Relaxed structures: Cmc21 MoP2(010) on P63mc AlN(10-10)

1 cell of MoP2(010) on 1 of AlN(10-10), with [100] along [1-210]; the film is strained by −0.4% and −1.7% in the plane and +0.5% along its normal. The learned potential PET-MAD placed the film on the substrate, for up to three pairs of terminations. DFT then relaxed up to 6 Å on each side of the interface, with the rest of the substrate held and the rest of the film rigid, and the same atoms of each slab alone.

The interface (14 Al, 6 Mo, 14 N and 12 P atoms), relaxed in r2SCAN+rVV10:
46
Lattice="3.1016 0 0 0 4.9718 0 0 0 48" pbc="T T F"
N 3.1 3.088 6.922
Al 3.099 4.838 7.118
Al 1.55 2.504 7.688
N 1.548 0.605 7.751
N 1.55 3.065 9.561
Al 1.55 4.949 9.597
N 3.1 0.586 10.447
Al 3.1 2.49 10.444
N 0 3.066 12.242
Al 0 4.963 12.242
N 1.551 0.58 13.137
Al 1.551 2.478 13.137
N 1.551 3.066 14.928
Al 1.551 4.963 14.928
N 0 0.58 15.823
Al 0 2.478 15.823
N 0 3.066 17.614
Al 0 4.963 17.614
N 1.551 0.58 18.509
Al 1.551 2.478 18.509
N 1.563 3.064 20.301
Al 1.555 4.959 20.297
N 0.004 0.58 21.2
Al 0.014 2.479 21.208
N 0.038 3.065 22.99
Al 0.002 4.938 22.966
N 1.547 0.599 23.868
Al 1.598 2.551 24.042
P 1.489 4.948 25.492
Mo 3.006 3.5 26.581
P 1.466 1.642 26.789
P 1.475 4.114 28.404
Mo 3.022 1.048 28.632
P 1.472 2.541 29.873
P 3.026 0.063 30.946
Mo 1.474 3.542 32.159
P 3.023 1.646 32.412
P 3.024 4.13 33.998
Mo 1.473 1.052 34.251
P 3.025 2.548 35.463
P 1.47 0.038 36.543
Mo 3.023 3.536 37.762
P 1.473 1.621 37.991
Mo 3.023 1.061 39.745
P 1.473 4.11 39.693
P 1.472 2.454 41.12

The strained slab of Cmc21 MoP2(010) alone (6 Mo and 12 P atoms), relaxed in r2SCAN+rVV10:
18
Lattice="3.1016 0 0 0 4.9718 0 0 0 30.24" pbc="T T F"
P 1.526 4.911 7.227
Mo 3.077 3.509 8.525
P 1.526 1.569 8.695
P 1.526 4.043 10.323
Mo 3.077 0.981 10.544
P 1.526 2.474 11.781
P 3.079 4.97 12.861
Mo 1.527 3.478 14.074
P 3.076 1.581 14.327
P 3.077 4.066 15.913
Mo 1.526 0.988 16.166
P 3.078 2.483 17.377
P 1.523 4.946 18.457
Mo 3.076 3.471 19.677
P 1.526 1.557 19.905
P 1.526 4.046 21.608
Mo 3.076 0.997 21.659
P 1.526 2.389 23.034
